Relaxed point defects in Sn3O4 (Pbcn)

Each is one defect in a periodic cell, named by the atoms that it adds and removes. Nearby atoms may have rearranged, and its site needn't be the most stable one. Unless it was free, the lattice is the bulk crystal's, which may come from another functional.

One Sn vacancy (O64Sn47, charge -2), loosely relaxed in r2SCAN+rVV10:
111
Lattice="9.713 -5.746 0 -9.713 -5.746 0 0 0 -16.0548" pbc="T T T"
Sn 4.866 -7.246 -14.691
Sn -2.419 -4.41 -14.671
Sn -2.387 -10.061 -14.6
Sn -4.859 -7.3 -14.588
Sn -0.046 -7.27 -14.613
Sn -7.249 -4.357 -14.593
Sn 2.416 -4.41 -14.623
Sn -0.012 -1.501 -14.63
O 5.831 -5.55 -13.88
O 0.877 -5.547 -13.862
O -3.363 -2.693 -13.893
O 1.475 -8.405 -13.809
O -3.925 -5.562 -13.832
O -8.764 -5.543 -13.827
O 1.493 -2.673 -13.847
O -3.361 -8.422 -13.728
O 3.764 -6.84 -12.955
O -6.017 -6.833 -12.887
O -1.327 -4.011 -12.929
O 3.516 -4.002 -12.865
O -6.165 -3.934 -12.85
O -1.093 -1.121 -12.865
O -1.301 -9.73 -12.839
O -1.067 -6.929 -12.816
Sn 4.872 -5.303 -12.052
Sn -2.408 -2.462 -12.056
Sn 0.004 -11.017 -11.992
Sn 2.417 -8.061 -11.988
Sn -4.89 -5.289 -12.002
Sn -0.047 -5.343 -11.96
Sn 2.421 -2.424 -11.994
Sn -2.372 -8.173 -11.857
O 6.004 -6.883 -11.257
O 1.296 -9.65 -11.201
O -3.791 -6.861 -11.171
O 1.48 -6.483 -11.16
O -3.597 -3.961 -11.183
O 6.128 -4.012 -11.166
O 1.133 -3.839 -11.201
O 1.173 -1.038 -11.163
O -1.039 -5.54 -10.264
O 3.431 -8.465 -10.232
O -5.884 -5.61 -10.219
O 3.998 -5.635 -10.223
O 8.779 -5.613 -10.193
O 3.326 -2.826 -10.217
O -1.527 -2.686 -10.214
O -1.563 -8.511 -10.066
Sn 2.165 -4.845 -9.632
Sn 4.987 -7.324 -9.462
Sn -4.92 -7.364 -9.436
Sn -2.455 -4.467 -9.42
Sn -7.352 -4.354 -9.44
Sn 7.256 -4.422 -9.378
Sn 0.045 -1.596 -9.447
Sn -0.032 -9.962 -6.661
Sn -7.266 -7.086 -6.666
Sn -2.386 -7.102 -6.709
Sn 2.457 -7.114 -6.662
Sn 7.32 -7.096 -6.668
Sn -4.847 -4.233 -6.687
Sn -0.003 -4.232 -6.693
Sn 4.842 -4.235 -6.69
O -3.397 -8.779 -5.843
O 1.457 -8.779 -5.816
O -8.748 -5.898 -5.823
O -3.877 -5.91 -5.841
O 0.973 -5.917 -5.844
O 5.833 -5.911 -5.831
O -3.39 -3.028 -5.829
O 1.477 -3.035 -5.843
O -1.123 -10.385 -4.867
O -6.159 -7.504 -4.879
O -1.296 -7.518 -4.887
O 3.553 -7.503 -4.88
O -5.971 -4.633 -4.887
O -1.109 -4.636 -4.885
O 3.74 -4.642 -4.879
O -1.295 -1.763 -4.871
Sn -2.432 -9.06 -4.043
Sn 2.436 -9.073 -4.032
Sn -4.845 -6.189 -4.046
Sn 0.003 -6.199 -4.043
Sn 4.869 -6.19 -4.033
Sn -2.417 -3.323 -4.039
Sn 2.437 -3.324 -4.041
Sn 0.006 -0.448 -4.025
O 1.147 -10.396 -3.161
O -3.561 -7.515 -3.174
O 1.296 -7.522 -3.169
O 6.157 -7.519 -3.168
O 1.145 -4.652 -3.177
O -3.711 -4.644 -3.173
O 5.999 -4.644 -3.164
O 1.299 -1.778 -3.167
O -1.465 -8.773 -2.232
O 3.398 -8.773 -2.23
O -5.807 -5.9 -2.233
O -0.956 -5.902 -2.23
O 3.899 -5.903 -2.227
O 8.764 -5.9 -2.216
O -1.459 -3.027 -2.23
O 3.398 -3.031 -2.23
Sn 0.026 -9.949 -1.4
Sn -7.292 -7.089 -1.405
Sn -2.446 -7.09 -1.408
Sn 2.409 -7.089 -1.402
Sn 7.274 -7.088 -1.403
Sn -4.828 -4.213 -1.41
Sn 0.03 -4.215 -1.413
Sn 4.88 -4.218 -1.397

One Sn vacancy (O64Sn47, charge -4), loosely relaxed in r2SCAN+rVV10:
111
Lattice="9.713 -5.746 0 -9.713 -5.746 0 0 0 -16.0548" pbc="T T T"
Sn 4.808 -7.223 -14.701
Sn -7.288 -4.396 -14.656
Sn -2.413 -4.435 -14.659
Sn -0.029 -1.609 -14.673
Sn -4.903 -7.314 -14.646
Sn 2.406 -4.39 -14.552
Sn -0.233 -7.569 -14.461
O -8.924 -5.528 -14.421
Sn 7.761 -4.865 -14.399
O -3.948 -5.568 -13.861
O 5.812 -5.583 -13.862
O -3.498 -2.766 -13.9
O -3.506 -8.458 -13.809
O 1.563 -8.386 -13.849
O 0.895 -5.552 -13.845
O 1.474 -2.656 -13.723
O -1.084 -9.239 -13.173
O -1.351 -0.932 -13.169
O -1.249 -3.829 -12.981
O 3.749 -6.852 -12.923
O -6.002 -6.838 -12.889
O -1.254 -6.646 -12.85
O -6.32 -4.09 -12.773
O 3.495 -3.979 -12.783
Sn -2.438 -2.324 -12.16
Sn -2.456 -8.152 -12.096
Sn 4.869 -5.288 -12.063
Sn 2.455 -8.149 -11.984
Sn -4.872 -5.288 -12.03
Sn -0.001 -5.188 -12.047
Sn 2.434 -2.323 -11.926
O 6.314 -4.09 -11.31
O -3.5 -3.98 -11.302
O -3.756 -6.853 -11.169
O 5.995 -6.838 -11.205
O 1.254 -6.641 -11.236
O 1.242 -3.828 -11.108
O 1.083 -9.237 -10.909
O 1.343 -0.934 -10.922
O -1.478 -2.657 -10.365
O 3.504 -8.454 -10.273
O -1.572 -8.387 -10.229
O -5.818 -5.583 -10.23
O -0.899 -5.552 -10.249
O 3.947 -5.562 -10.231
O 3.491 -2.764 -10.183
O 8.917 -5.522 -9.688
Sn -7.769 -4.873 -9.689
Sn 0.222 -7.557 -9.627
Sn -2.408 -4.392 -9.539
Sn 4.902 -7.307 -9.444
Sn -4.811 -7.219 -9.385
Sn 2.406 -4.441 -9.434
Sn 7.282 -4.401 -9.428
Sn 0.019 -1.6 -9.414
Sn -0.016 -9.958 -6.672
Sn -7.305 -7.123 -6.68
Sn -2.388 -7.108 -6.662
Sn 2.464 -7.109 -6.667
Sn -0.015 -4.269 -6.672
Sn -4.873 -4.242 -6.667
Sn 4.849 -4.235 -6.65
Sn 7.306 -7.104 -6.648
O -3.395 -8.778 -5.808
O 1.497 -8.793 -5.827
O -8.765 -5.919 -5.83
O -3.875 -5.915 -5.816
O 0.98 -5.935 -5.807
O 5.833 -5.909 -5.795
O 1.451 -3.062 -5.815
O -3.39 -3.046 -5.812
O -1.129 -10.399 -4.854
O -6.161 -7.524 -4.885
O -1.291 -7.53 -4.864
O 3.575 -7.524 -4.867
O -5.974 -4.652 -4.875
O -1.123 -4.658 -4.87
O 3.736 -4.654 -4.859
O -1.294 -1.777 -4.858
Sn -2.429 -9.078 -4.011
Sn 2.442 -9.077 -4.02
Sn -4.854 -6.209 -4.026
Sn 0.006 -6.207 -4.011
Sn 4.867 -6.209 -3.995
Sn -2.418 -3.332 -4.01
Sn 2.433 -3.333 -4.019
Sn 0.007 -0.449 -4.01
O 1.145 -10.398 -3.171
O -3.561 -7.526 -3.161
O 1.305 -7.53 -3.165
O -3.72 -4.654 -3.165
O 1.138 -4.658 -3.157
O 5.99 -4.653 -3.15
O 1.309 -1.779 -3.169
O 6.176 -7.526 -3.141
O -1.481 -8.794 -2.206
O 3.411 -8.776 -2.225
O -5.817 -5.907 -2.225
O -0.965 -5.934 -2.214
O 3.889 -5.913 -2.205
O 8.781 -5.917 -2.188
O -1.433 -3.062 -2.217
O 3.407 -3.046 -2.219
Sn 0.034 -9.951 -1.354
Sn -7.29 -7.109 -1.376
Sn -2.448 -7.116 -1.359
Sn 2.401 -7.111 -1.365
Sn 0.031 -4.265 -1.356
Sn -4.834 -4.227 -1.377
Sn 4.889 -4.236 -1.359
Sn 7.322 -7.13 -1.341

One Sn vacancy (O64Sn47, charge -1, atomic moments summing to 0.8 μB), loosely relaxed in r2SCAN+rVV10:
111
Lattice="9.713 -5.746 0 -9.713 -5.746 0 0 0 -16.0548" pbc="T T T"
Sn 4.866 -7.235 -14.681
Sn -2.419 -4.401 -14.667
Sn -2.387 -10.05 -14.602
Sn -4.86 -7.285 -14.586
Sn -0.041 -7.257 -14.617
Sn 2.42 -4.399 -14.617
Sn -7.248 -4.34 -14.589
Sn -0.006 -1.488 -14.628
O 5.837 -5.54 -13.867
O -3.366 -2.686 -13.878
O 1.473 -8.392 -13.793
O -3.92 -5.554 -13.818
O -8.757 -5.532 -13.817
O 0.885 -5.539 -13.85
O 1.493 -2.665 -13.837
O -3.368 -8.416 -13.717
O -6.008 -6.825 -12.871
O 3.774 -6.832 -12.932
O -1.329 -4.002 -12.916
O -1.084 -1.111 -12.855
O -1.308 -9.723 -12.83
O -1.066 -6.915 -12.817
O 3.512 -3.996 -12.846
O -6.168 -3.923 -12.834
Sn -2.402 -2.446 -12.054
Sn 0.006 -11.004 -11.991
Sn 2.419 -8.047 -11.978
Sn -4.889 -5.273 -11.999
Sn -0.047 -5.331 -11.96
Sn 4.88 -5.287 -12.045
Sn 2.421 -2.411 -11.993
Sn -2.373 -8.156 -11.865
O 1.294 -9.636 -11.186
O 6.019 -6.863 -11.243
O -3.785 -6.844 -11.15
O -3.599 -3.943 -11.161
O 1.127 -3.822 -11.188
O 1.176 -1.024 -11.151
O 1.484 -6.461 -11.139
O 6.129 -3.993 -11.139
O -1.035 -5.538 -10.256
O 3.428 -8.446 -10.21
O -5.885 -5.591 -10.206
O 4.002 -5.622 -10.209
O 8.781 -5.603 -10.175
O 3.322 -2.815 -10.204
O -1.517 -2.671 -10.203
O -1.527 -8.488 -10.084
Sn 2.167 -4.833 -9.648
Sn 4.997 -7.313 -9.468
Sn 2.356 -10.08 -9.431
Sn -4.934 -7.34 -9.441
Sn -2.438 -4.445 -9.434
Sn 7.289 -4.378 -9.385
Sn 0.059 -1.583 -9.449
Sn -0.033 -9.966 -6.666
Sn -7.27 -7.114 -6.674
Sn -2.39 -7.123 -6.699
Sn 2.462 -7.126 -6.66
Sn 7.321 -7.116 -6.666
Sn -4.851 -4.255 -6.678
Sn -0.012 -4.271 -6.695
Sn 4.841 -4.253 -6.688
O -8.755 -5.914 -5.857
O 1.465 -3.056 -5.866
O -3.402 -8.794 -5.844
O 1.454 -8.793 -5.827
O -3.881 -5.927 -5.845
O 0.967 -5.936 -5.849
O 5.83 -5.929 -5.842
O -3.392 -3.045 -5.838
O -1.124 -10.395 -4.891
O -6.166 -7.519 -4.902
O -1.298 -7.532 -4.893
O 3.554 -7.521 -4.888
O -1.114 -4.65 -4.9
O 3.734 -4.659 -4.896
O -5.976 -4.648 -4.899
O -1.296 -1.779 -4.884
Sn -2.433 -9.075 -4.041
Sn 2.434 -9.084 -4.032
Sn -4.852 -6.207 -4.045
Sn -0.001 -6.214 -4.039
Sn 4.866 -6.206 -4.034
Sn -2.419 -3.338 -4.037
Sn 2.431 -3.34 -4.049
Sn 0.004 -0.46 -4.038
O 1.14 -10.407 -3.18
O -3.563 -7.528 -3.179
O 1.297 -7.532 -3.175
O 6.158 -7.531 -3.177
O -3.718 -4.657 -3.182
O 1.137 -4.66 -3.187
O 5.995 -4.657 -3.176
O 1.3 -1.786 -3.189
O -1.463 -8.782 -2.237
O 3.397 -8.782 -2.234
O -5.816 -5.907 -2.242
O -0.963 -5.908 -2.235
O 3.894 -5.909 -2.235
O 8.759 -5.908 -2.234
O -1.457 -3.036 -2.236
O 3.396 -3.037 -2.247
Sn 0.025 -9.963 -1.409
Sn -7.299 -7.1 -1.417
Sn -2.449 -7.1 -1.408
Sn 2.409 -7.098 -1.405
Sn 7.274 -7.095 -1.409
Sn -4.829 -4.224 -1.413
Sn 0.029 -4.225 -1.414
Sn 4.876 -4.223 -1.406

One Sn vacancy (O64Sn47, charge -3, atomic moments summing to 0.8 μB), loosely relaxed in r2SCAN+rVV10:
111
Lattice="9.713 -5.746 0 -9.713 -5.746 0 0 0 -16.0548" pbc="T T T"
Sn 4.81 -7.216 -14.706
Sn -2.416 -4.425 -14.657
Sn -4.902 -7.302 -14.646
Sn -7.272 -4.373 -14.645
Sn 2.411 -4.395 -14.556
Sn -0.012 -1.583 -14.645
Sn -0.223 -7.547 -14.46
O -8.894 -5.519 -14.405
Sn 7.755 -4.853 -14.393
O -3.945 -5.562 -13.858
O 5.817 -5.578 -13.863
O -3.501 -2.759 -13.896
O -3.509 -8.456 -13.815
O 1.566 -8.376 -13.843
O 0.896 -5.553 -13.846
O 1.472 -2.659 -13.725
O -1.084 -9.225 -13.177
O -1.347 -0.924 -13.162
O -1.245 -3.817 -12.983
O -6 -6.831 -12.888
O 3.754 -6.845 -12.924
O -1.255 -6.634 -12.851
O -6.319 -4.082 -12.763
O 3.493 -3.977 -12.786
Sn -2.442 -2.321 -12.16
Sn -2.459 -8.136 -12.103
Sn 4.869 -5.281 -12.065
Sn 2.46 -8.134 -11.98
Sn -4.869 -5.282 -12.027
Sn 0 -5.177 -12.048
Sn 2.44 -2.321 -11.931
O 6.314 -4.08 -11.315
O -3.496 -3.977 -11.299
O -3.757 -6.845 -11.164
O 5.999 -6.832 -11.201
O 1.257 -6.629 -11.235
O 1.239 -3.814 -11.106
O 1.084 -9.222 -10.901
O 1.343 -0.925 -10.926
O -1.476 -2.662 -10.362
O 3.508 -8.449 -10.263
O -1.568 -8.374 -10.235
O -5.821 -5.576 -10.227
O -0.896 -5.553 -10.249
O 3.947 -5.557 -10.232
O 3.493 -2.755 -10.188
O 8.886 -5.516 -9.687
Sn -7.76 -4.859 -9.694
Sn 0.22 -7.535 -9.626
Sn -2.413 -4.401 -9.534
Sn 0.003 -1.577 -9.452
Sn 4.905 -7.294 -9.442
Sn -4.813 -7.212 -9.383
Sn 2.412 -4.43 -9.439
Sn 7.268 -4.37 -9.439
Sn -0.013 -9.968 -6.666
Sn -7.302 -7.146 -6.666
Sn -2.393 -7.108 -6.655
Sn 2.464 -7.118 -6.666
Sn -0.019 -4.281 -6.664
Sn -4.882 -4.249 -6.662
Sn 4.851 -4.245 -6.651
Sn 7.31 -7.121 -6.648
O -3.397 -8.785 -5.811
O 1.494 -8.801 -5.829
O -8.762 -5.928 -5.835
O -3.88 -5.918 -5.813
O 0.979 -5.943 -5.81
O 5.837 -5.92 -5.805
O -3.391 -3.055 -5.817
O 1.446 -3.073 -5.808
O -1.126 -10.405 -4.861
O -6.162 -7.533 -4.883
O -1.292 -7.538 -4.866
O 3.574 -7.532 -4.871
O -5.98 -4.661 -4.872
O -1.125 -4.669 -4.87
O 3.739 -4.661 -4.866
O -1.295 -1.786 -4.862
Sn -2.428 -9.085 -4.013
Sn 2.439 -9.084 -4.017
Sn -4.856 -6.216 -4.02
Sn 0.005 -6.218 -4.011
Sn 4.868 -6.217 -4.001
Sn -2.421 -3.345 -4.013
Sn 2.434 -3.346 -4.014
Sn 0.006 -0.459 -4.011
O 1.14 -10.405 -3.169
O -3.561 -7.533 -3.159
O 1.304 -7.538 -3.164
O -3.726 -4.66 -3.16
O 1.137 -4.669 -3.156
O 5.992 -4.661 -3.156
O 1.31 -1.786 -3.167
O 6.175 -7.534 -3.146
O -1.48 -8.801 -2.205
O 3.409 -8.782 -2.223
O -5.822 -5.916 -2.218
O -0.967 -5.941 -2.212
O 3.891 -5.918 -2.21
O 8.775 -5.927 -2.191
O -1.431 -3.071 -2.223
O 3.407 -3.054 -2.215
Sn 0.028 -9.964 -1.361
Sn -7.295 -7.123 -1.376
Sn -2.45 -7.123 -1.36
Sn 2.402 -7.113 -1.369
Sn 7.315 -7.146 -1.355
Sn 0.032 -4.274 -1.361
Sn -4.838 -4.235 -1.376
Sn 4.894 -4.246 -1.365

One O vacancy (O63Sn48, charge +2), loosely relaxed in r2SCAN+rVV10:
111
Lattice="9.713 -5.746 0 -9.713 -5.746 0 0 0 -16.0548" pbc="T T T"
Sn -2.437 -10.045 -14.771
Sn 4.934 -7.218 -14.799
Sn 0.002 -1.643 -14.822
Sn -2.473 -4.454 -14.668
Sn 2.458 -4.456 -14.682
Sn -4.917 -7.266 -14.622
Sn 0.017 -7.326 -14.607
Sn -7.259 -4.403 -14.505
O -8.823 -5.639 -13.927
O 5.887 -5.562 -13.894
O 1.456 -2.761 -13.877
O -3.406 -8.439 -13.814
O -3.983 -5.561 -13.784
O 1.011 -5.649 -13.778
O -3.493 -2.779 -13.844
O 1.401 -8.535 -13.606
O 3.799 -6.817 -12.995
O -1.209 -1.245 -13.047
O -1.305 -9.732 -12.938
O -1.145 -6.853 -12.896
O -6.02 -6.841 -12.851
O -1.362 -4.038 -12.896
O 3.578 -3.969 -12.928
O -6.402 -4.096 -12.566
Sn -0.193 -11.233 -12.214
Sn 4.917 -5.257 -12.099
Sn -2.49 -2.495 -12.066
Sn 2.409 -2.451 -12.068
Sn -2.414 -8.167 -12.027
Sn 2.556 -7.992 -11.997
Sn -0.032 -5.313 -12.03
Sn -4.884 -5.333 -11.938
O 1.128 -1.038 -11.276
O -3.723 -6.877 -11.15
O 6.01 -6.829 -11.224
O 1.265 -3.975 -11.198
O 6.175 -3.963 -11.157
O 1.101 -6.91 -11.127
O -3.617 -3.961 -11.115
O 3.854 -5.626 -10.355
O 8.836 -5.51 -10.305
O -1.463 -2.673 -10.271
O 3.354 -2.725 -10.25
O -1.399 -8.472 -10.247
O 3.361 -8.452 -10.166
O -0.982 -5.574 -10.22
O -5.718 -5.628 -10.055
Sn 0.063 -1.5 -9.467
Sn -4.788 -7.419 -9.393
Sn 4.919 -7.195 -9.433
Sn 2.4 -4.432 -9.447
Sn 7.323 -4.386 -9.405
Sn -2.425 -4.345 -9.373
Sn -0.02 -7.223 -9.321
Sn -6.942 -4.384 -9.01
Sn -0.03 -9.937 -6.625
Sn -7.247 -7.066 -6.616
Sn -2.403 -7.081 -6.65
Sn 7.336 -7.054 -6.632
Sn 2.458 -7.045 -6.628
Sn -4.861 -4.187 -6.598
Sn -0.018 -4.197 -6.637
Sn 4.837 -4.223 -6.64
O -3.909 -5.888 -5.854
O -3.393 -8.762 -5.836
O 1.482 -8.76 -5.841
O -8.755 -5.891 -5.835
O 0.965 -5.879 -5.817
O 5.835 -5.895 -5.816
O -3.389 -3.01 -5.835
O 1.484 -3.013 -5.84
O -1.138 -10.393 -4.889
O -6.142 -7.517 -4.879
O -1.291 -7.517 -4.898
O 3.586 -7.523 -4.892
O 3.725 -4.65 -4.885
O -5.99 -4.641 -4.903
O -1.14 -4.642 -4.89
O -1.287 -1.773 -4.882
Sn -2.428 -9.066 -4.029
Sn 2.432 -9.054 -4.03
Sn -4.851 -6.197 -4.024
Sn -0.008 -6.193 -4.02
Sn 4.866 -6.194 -4.014
Sn -2.414 -3.316 -4.016
Sn 2.431 -3.329 -4.024
Sn 0.009 -0.446 -4.025
O 1.144 -10.384 -3.187
O -3.55 -7.508 -3.171
O 1.301 -7.507 -3.171
O 6.166 -7.513 -3.159
O -3.729 -4.632 -3.189
O 1.124 -4.637 -3.165
O 5.991 -4.637 -3.161
O 1.305 -1.767 -3.177
O -1.448 -8.766 -2.237
O 3.396 -8.765 -2.231
O -5.816 -5.885 -2.227
O -0.97 -5.895 -2.217
O 3.891 -5.889 -2.221
O 8.77 -5.888 -2.222
O -1.456 -3.023 -2.212
O 3.393 -3.015 -2.223
Sn 0.053 -9.936 -1.421
Sn -7.307 -7.072 -1.42
Sn -2.443 -7.1 -1.401
Sn 2.408 -7.085 -1.403
Sn 7.287 -7.07 -1.411
Sn -4.823 -4.195 -1.425
Sn 0.026 -4.222 -1.397
Sn 4.874 -4.203 -1.407

One O vacancy (O63Sn48, charge -2), loosely relaxed in r2SCAN+rVV10:
111
Lattice="9.713 -5.746 0 -9.713 -5.746 0 0 0 -16.0548" pbc="T T T"
Sn 2.359 -10.062 -14.773
Sn -0.098 -7.211 -14.65
Sn 4.813 -7.363 -14.596
Sn -4.89 -7.182 -14.609
Sn 2.461 -4.387 -14.608
Sn 7.277 -4.365 -14.628
Sn -0.022 -1.534 -14.616
Sn -2.42 -4.445 -14.535
O 1.37 -8.416 -13.88
O -8.763 -5.558 -13.862
O -3.427 -8.425 -13.811
O 0.952 -5.568 -13.82
O 5.811 -5.589 -13.843
O -3.322 -2.685 -13.796
O 1.446 -2.724 -13.78
O -3.921 -5.565 -13.682
O -6.091 -3.752 -13.195
O -1.319 -9.663 -12.89
O -6.04 -6.868 -12.916
O -1.173 -6.788 -12.871
O 3.69 -6.769 -12.903
O 3.561 -3.961 -12.854
O -1.1 -1.081 -12.854
O -1.242 -3.945 -12.844
Sn 2.436 -8.161 -12.091
Sn -0.007 -10.984 -12.039
Sn -2.483 -8.1 -11.994
Sn 0.028 -5.284 -11.991
Sn 4.872 -5.281 -12.031
Sn -2.381 -2.407 -11.972
Sn 2.445 -2.41 -11.978
Sn -5.031 -5.21 -11.891
O 1.363 -9.722 -11.264
O 1.151 -6.856 -11.198
O 5.99 -6.836 -11.186
O 6.174 -3.975 -11.192
O -3.77 -6.83 -11.052
O 1.333 -3.966 -11.132
O -3.468 -3.937 -11.105
O 1.187 -1.025 -11.131
O -1.418 -8.454 -10.253
O 3.448 -8.451 -10.305
O 8.712 -5.538 -10.255
O -0.902 -5.603 -10.187
O 3.917 -5.562 -10.219
O -1.378 -2.681 -10.184
O 3.415 -2.658 -10.156
Sn -6.931 -4.722 -9.69
Sn 0.102 -7.332 -9.417
Sn 4.887 -7.28 -9.43
Sn -2.388 -4.398 -9.376
Sn 2.46 -4.361 -9.369
Sn 7.217 -4.299 -9.38
Sn 0.027 -1.398 -9.37
Sn -4.756 -7.233 -9.19
Sn -2.467 -7.167 -6.765
Sn 0.036 -10.013 -6.71
Sn -7.27 -7.151 -6.663
Sn 2.459 -7.117 -6.671
Sn 7.289 -7.124 -6.674
Sn -0.029 -4.272 -6.658
Sn 4.835 -4.263 -6.689
Sn -4.912 -4.243 -6.707
O -3.911 -5.936 -5.88
O -3.395 -3.068 -5.851
O -3.42 -8.815 -5.833
O 1.455 -8.787 -5.827
O -8.719 -5.928 -5.815
O 0.978 -5.928 -5.815
O 5.831 -5.933 -5.816
O 1.433 -3.068 -5.809
O -1.109 -10.398 -4.918
O -6.173 -7.541 -4.871
O -1.329 -7.528 -4.911
O 3.544 -7.525 -4.871
O -5.99 -4.665 -4.894
O 3.733 -4.655 -4.882
O -1.12 -4.65 -4.872
O -1.316 -1.781 -4.89
Sn -2.427 -9.089 -4.064
Sn -4.857 -6.218 -4.061
Sn 2.425 -9.092 -4.037
Sn -0.021 -6.234 -4.041
Sn 4.851 -6.209 -4.03
Sn 2.415 -3.353 -4.026
Sn -2.442 -3.343 -4.044
Sn -0.007 -0.466 -4.042
O 1.132 -10.414 -3.164
O 1.28 -7.551 -3.163
O -3.58 -7.547 -3.19
O 6.139 -7.543 -3.175
O -3.728 -4.674 -3.181
O 1.131 -4.687 -3.162
O 6 -4.667 -3.17
O 1.274 -1.799 -3.168
O -1.479 -8.785 -2.254
O 3.397 -8.789 -2.237
O -5.83 -5.924 -2.248
O -0.979 -5.922 -2.234
O 3.898 -5.915 -2.218
O 8.736 -5.915 -2.24
O 3.376 -3.053 -2.221
O -1.481 -3.05 -2.232
Sn -0.005 -9.967 -1.419
Sn -7.316 -7.103 -1.412
Sn -2.476 -7.107 -1.424
Sn 2.408 -7.109 -1.406
Sn 7.25 -7.108 -1.409
Sn -4.847 -4.252 -1.407
Sn 0.007 -4.238 -1.413
Sn 4.884 -4.219 -1.409

One O vacancy (O63Sn48, charge -4), loosely relaxed in r2SCAN+rVV10:
111
Lattice="9.713 -5.746 0 -9.713 -5.746 0 0 0 -16.0548" pbc="T T T"
Sn 7.245 -4.379 -14.775
Sn 4.823 -7.346 -14.656
Sn -4.931 -7.249 -14.668
Sn -7.157 -4.517 -14.738
Sn -0.001 -7.374 -14.623
Sn -2.384 -4.45 -14.635
Sn 2.439 -4.499 -14.586
Sn -0.034 -1.568 -14.601
O 1.684 -8.46 -14.295
O -8.709 -5.646 -14.031
O -3.481 -8.474 -13.891
O 5.832 -5.627 -13.904
O -3.343 -2.748 -13.852
O -3.861 -5.642 -13.81
O 1.498 -2.772 -13.836
O 0.985 -5.681 -13.725
O -1.327 -9.664 -13.135
O -5.969 -6.929 -12.873
O 3.786 -6.921 -12.915
O -6.153 -4.117 -12.901
O -1.271 -4.043 -12.89
O -1.04 -6.94 -12.789
O 3.539 -4.078 -12.843
O -1.045 -1.121 -12.835
Sn -2.426 -8.258 -12.081
Sn 4.892 -5.397 -12.054
Sn 0.211 -10.844 -11.964
Sn 2.327 -8.247 -11.978
Sn -4.86 -5.365 -11.981
Sn -2.35 -2.45 -12.037
Sn 2.44 -2.486 -11.998
Sn -0.024 -5.351 -11.923
O -3.741 -6.969 -11.195
O 6.024 -6.935 -11.202
O 6.215 -4.087 -11.23
O -3.521 -4.041 -11.209
O 1.209 -3.924 -11.158
O 1.191 -1.186 -11.135
O 1.236 -6.456 -10.661
O -1.389 -8.562 -10.303
O -1.153 -5.671 -10.199
O 8.686 -5.712 -10.156
O 3.978 -5.65 -10.227
O 3.422 -2.874 -10.236
O -1.453 -2.788 -10.205
O -5.766 -5.677 -10.135
O 3.572 -8.56 -10.048
Sn 2.3 -4.674 -9.49
Sn -4.831 -7.442 -9.412
Sn 5.01 -7.286 -9.366
Sn 7.27 -4.469 -9.397
Sn -2.532 -4.401 -9.383
Sn 0.059 -1.567 -9.428
Sn -0.094 -7.293 -9.266
Sn -7.283 -4.419 -9.311
Sn -7.218 -7.026 -6.759
Sn 0.055 -9.989 -6.69
Sn 2.409 -7.075 -6.674
Sn -2.467 -7.05 -6.681
Sn 7.284 -7.046 -6.676
Sn -4.936 -4.165 -6.733
Sn -0.027 -4.164 -6.688
Sn 4.783 -4.171 -6.693
O -3.949 -5.853 -5.861
O -3.426 -8.736 -5.842
O 1.408 -8.708 -5.769
O -8.711 -5.894 -5.789
O 0.973 -5.84 -5.826
O 5.816 -5.84 -5.827
O -3.421 -2.966 -5.825
O 1.439 -2.974 -5.849
O -1.113 -10.329 -4.895
O -6.191 -7.426 -4.888
O -1.331 -7.442 -4.903
O 3.517 -7.435 -4.87
O -1.138 -4.588 -4.892
O 3.727 -4.567 -4.872
O -5.973 -4.535 -4.862
O -1.316 -1.708 -4.855
Sn -2.433 -9.018 -4.062
Sn 2.401 -3.247 -4.06
Sn 2.414 -9.005 -4.006
Sn -4.882 -6.123 -4.04
Sn -0.012 -6.14 -4.044
Sn 4.849 -6.136 -4.041
Sn -2.45 -3.267 -4.039
Sn -0.004 -0.4 -4.021
O -3.58 -7.469 -3.195
O 6.13 -7.463 -3.158
O -3.726 -4.607 -3.161
O 1.121 -4.589 -3.177
O 5.994 -4.593 -3.174
O 1.125 -10.341 -3.148
O 1.273 -7.46 -3.15
O 1.27 -1.733 -3.14
O -1.47 -8.722 -2.258
O 3.386 -2.982 -2.257
O 3.378 -8.72 -2.196
O -5.835 -5.851 -2.217
O -0.987 -5.854 -2.241
O 8.734 -5.856 -2.214
O 3.89 -5.847 -2.231
O -1.479 -2.996 -2.221
Sn -0.005 -9.913 -1.387
Sn -7.309 -7.063 -1.38
Sn 7.256 -7.063 -1.38
Sn -2.466 -7.05 -1.423
Sn 2.396 -7.021 -1.377
Sn -4.847 -4.173 -1.37
Sn 0.015 -4.181 -1.397
Sn 4.864 -4.159 -1.422
